Relaxed structures: P63/mmc NbSe2(0001) on C2/m As2Te3(100)

12 cells of NbSe2(0001) on 3 of As2Te3(100), with [1-210] along [001]; the film is strained by +0.5% and −3.6% in the plane and +1.2% along its normal. The learned potential PET-MAD placed the film on the substrate, for up to three pairs of terminations. DFT then relaxed up to 6 Å on each side of the interface, with the rest of the substrate held and the rest of the film rigid, and the same atoms of each slab alone.

The interface (48 As, 24 Nb, 48 Se and 72 Te atoms), relaxed in r2SCAN+rVV10:
192
Lattice="0 10.0225 0 -12.0649 0 0 0 0 56" pbc="T T F"
Te -10.056 5.13 7.61
Te -6.034 5.13 7.61
Te -2.013 5.13 7.61
As -8.044 6.503 8.809
As -4.022 6.503 8.809
As -0.001 6.503 8.809
Te -8.052 1.828 9.023
Te -4.03 1.828 9.023
Te -0.009 1.828 9.023
As -10.063 3.485 10.149
As -6.042 3.485 10.149
As -2.02 3.485 10.149
Te -10.061 8.779 10.457
Te -6.039 8.779 10.457
Te -2.018 8.779 10.457
Te -8.046 5.363 11.174
Te -4.024 5.363 11.174
Te -0.003 5.363 11.174
As -8.053 0.605 11.485
As -4.031 0.605 11.485
As -0.009 0.605 11.485
Te -10.061 2.265 12.604
Te -6.039 2.265 12.604
Te -2.018 2.265 12.604
As -10.054 7.554 12.78
As -6.032 7.554 12.78
As -2.011 7.554 12.78
Te -8.043 8.959 13.987
Te -4.022 8.959 13.987
Te 0 8.959 13.987
Te -8.043 4.615 14.978
Te -4.022 4.615 14.978
Te 0 4.615 14.978
As -10.054 6.02 16.185
As -6.032 6.02 16.185
As -2.011 6.02 16.185
Te -10.054 1.298 16.361
Te -6.032 1.298 16.361
Te -2.011 1.298 16.361
As -8.043 2.949 17.47
As -4.022 2.949 17.47
As 0 2.949 17.47
Te -8.043 8.182 17.74
Te -4.022 8.182 17.74
Te 0 8.182 17.74
Te -10.054 4.8 18.528
Te -6.032 4.8 18.528
Te -2.011 4.8 18.528
As -10.054 0.011 18.798
As -6.032 0.011 18.798
As -2.011 0.011 18.798
Te -8.043 1.662 19.907
Te -4.022 1.662 19.907
Te 0 1.662 19.907
As -8.043 6.962 20.082
As -4.022 6.962 20.082
As 0 6.962 20.082
Te -10.054 8.367 21.29
Te -6.032 8.367 21.29
Te -2.011 8.367 21.29
Te -10.054 4.023 22.281
Te -6.032 4.023 22.281
Te -2.011 4.023 22.281
As -8.043 5.428 23.488
As -4.022 5.428 23.488
As 0 5.428 23.488
Te -8.043 0.706 23.664
Te -4.022 0.706 23.664
Te 0 0.706 23.664
As -10.054 2.357 24.773
As -6.032 2.357 24.773
As -2.011 2.357 24.773
Te -10.054 7.59 25.043
Te -6.032 7.59 25.043
Te -2.011 7.59 25.043
Te -8.043 4.208 25.831
Te -4.022 4.208 25.831
Te 0 4.208 25.831
As -8.043 9.442 26.1
As -4.022 9.442 26.1
As 0 9.442 26.1
Te -10.054 1.07 27.209
Te -6.032 1.07 27.209
Te -2.011 1.07 27.209
As -10.054 6.37 27.385
As -6.032 6.37 27.385
As -2.011 6.37 27.385
Te -8.043 7.775 28.592
Te -4.022 7.775 28.592
Te 0 7.775 28.592
Te -8.043 3.431 29.584
Te -4.022 3.431 29.584
Te 0 3.431 29.584
As -10.058 4.809 30.837
As -6.033 4.808 30.828
As -2.006 4.811 30.835
Te -10.055 0.122 30.913
Te -6.031 0.149 30.871
Te -2.01 0.118 30.914
As -8.035 1.722 32.04
As -4.03 1.723 32.039
As -12.063 1.728 32.068
Te -0.001 7.001 32.208
Te -8.045 6.988 32.287
Te -4.022 6.99 32.286
Te -6.032 3.554 33.147
Te -10.041 3.556 33.158
Te -2.024 3.559 33.155
As -10.064 8.839 33.369
As -2.005 8.841 33.369
As -6.033 8.858 33.365
Te -8.047 0.429 34.504
Te -4.021 0.43 34.503
Te 0 0.438 34.514
As -0.002 5.731 34.508
As -8.046 5.789 34.626
As -4.023 5.793 34.627
Te -10.117 7.152 35.75
Te -6.034 7.298 35.731
Te -1.952 7.147 35.758
Se -9.036 0.963 38.742
Se -6.037 2.635 38.693
Se -0.002 2.642 38.691
Se -0.016 5.976 38.716
Se -0.025 9.305 38.719
Se -3.023 0.965 38.759
Se -9.047 4.319 38.761
Se -3.027 4.304 38.761
Se -6.064 5.958 38.834
Se -9.022 7.653 38.841
Se -3.068 7.661 38.849
Se -6.054 9.327 38.761
Nb -7.032 1.017 40.444
Nb -0.974 0.993 40.412
Nb -10.111 2.622 40.41
Nb -4.106 2.624 40.435
Nb -1.002 4.304 40.421
Nb -10.137 5.962 40.444
Nb -1 7.611 40.439
Nb -10.133 9.353 40.431
Nb -7.039 4.224 40.465
Nb -4.077 5.938 40.477
Nb -7.007 7.678 40.496
Nb -4.107 9.376 40.475
Se -9.051 0.971 42.089
Se -2.994 0.984 42.096
Se -12.063 2.639 42.111
Se -9.068 4.301 42.09
Se -3 4.282 42.099
Se -0.025 5.967 42.141
Se -9.08 7.652 42.1
Se -3.027 7.656 42.102
Se -0.028 9.319 42.106
Se -6.024 2.627 42.176
Se -6.063 5.958 42.152
Se -6.054 9.345 42.17
Se -11.004 0.961 45.149
Se -4.971 0.961 45.149
Se -7.988 2.631 45.149
Se -1.955 2.631 45.149
Se -11.004 4.301 45.149
Se -4.971 4.301 45.149
Se -7.988 5.972 45.149
Se -1.955 5.972 45.149
Se -11.004 7.642 45.149
Se -4.971 7.642 45.149
Se -7.988 9.313 45.149
Se -1.955 9.313 45.149
Nb -6.962 0.962 46.817
Nb -0.93 0.962 46.817
Nb -9.979 2.632 46.817
Nb -3.946 2.632 46.817
Nb -6.962 4.302 46.817
Nb -0.93 4.302 46.817
Nb -9.979 5.973 46.817
Nb -3.946 5.973 46.817
Nb -6.962 7.643 46.817
Nb -0.93 7.643 46.817
Nb -9.979 9.314 46.817
Nb -3.946 9.314 46.817
Se -11.003 0.961 48.506
Se -4.97 0.961 48.506
Se -7.986 2.632 48.506
Se -1.954 2.632 48.506
Se -11.003 4.302 48.506
Se -4.97 4.302 48.506
Se -7.986 5.973 48.506
Se -1.954 5.973 48.506
Se -11.003 7.643 48.506
Se -4.97 7.643 48.506
Se -7.986 9.313 48.506
Se -1.954 9.313 48.506

The strained slab of P63/mmc NbSe2(0001) alone (24 Nb and 48 Se atoms), relaxed in r2SCAN+rVV10:
72
Lattice="0 10.0225 0 -12.0649 0 0 0 0 23.04" pbc="T T F"
Se -9.066 0.954 6.688
Se -3.033 0.955 6.692
Se -6.052 2.624 6.69
Se -0.019 2.623 6.69
Se -9.067 4.293 6.692
Se -3.035 4.296 6.693
Se -6.051 5.966 6.689
Se -0.016 5.966 6.692
Se -9.068 7.636 6.692
Se -3.034 7.635 6.691
Se -6.05 9.305 6.69
Se -0.018 9.305 6.689
Nb -1.033 0.948 8.382
Nb -7.07 0.951 8.381
Nb -10.093 2.617 8.38
Nb -4.061 2.623 8.382
Nb -7.071 4.296 8.381
Nb -1.038 4.295 8.38
Nb -10.084 5.962 8.382
Nb -4.056 5.962 8.382
Nb -7.073 7.632 8.381
Nb -1.043 7.635 8.382
Nb -10.091 9.312 8.381
Nb -4.054 9.306 8.38
Se -9.063 0.953 10.05
Se -3.03 0.954 10.047
Se -6.05 2.624 10.049
Se -0.017 2.623 10.049
Se -9.065 4.291 10.047
Se -3.032 4.293 10.048
Se -6.048 5.965 10.05
Se -0.015 5.964 10.049
Se -9.066 7.638 10.046
Se -3.034 7.634 10.049
Se -6.048 9.304 10.048
Se -0.016 9.303 10.051
Se -11.079 0.951 12.995
Se -5.047 0.951 12.995
Se -8.063 2.621 12.995
Se -2.03 2.621 12.995
Se -11.079 4.292 12.995
Se -5.047 4.292 12.995
Se -8.063 5.962 12.995
Se -2.03 5.962 12.995
Se -11.079 7.633 12.995
Se -5.047 7.633 12.995
Se -8.063 9.303 12.995
Se -2.03 9.303 12.995
Nb -7.038 0.952 14.663
Nb -1.005 0.952 14.663
Nb -10.054 2.623 14.663
Nb -4.021 2.623 14.663
Nb -7.038 4.293 14.663
Nb -1.005 4.293 14.663
Nb -10.054 5.963 14.663
Nb -4.021 5.963 14.663
Nb -7.038 7.634 14.663
Nb -1.005 7.634 14.663
Nb -10.054 9.304 14.663
Nb -4.021 9.304 14.663
Se -11.078 0.952 16.352
Se -5.045 0.952 16.352
Se -8.062 2.622 16.352
Se -2.029 2.622 16.352
Se -11.078 4.293 16.352
Se -5.045 4.293 16.352
Se -8.062 5.963 16.352
Se -2.029 5.963 16.352
Se -11.078 7.633 16.352
Se -5.045 7.633 16.352
Se -8.062 9.304 16.352
Se -2.029 9.304 16.352
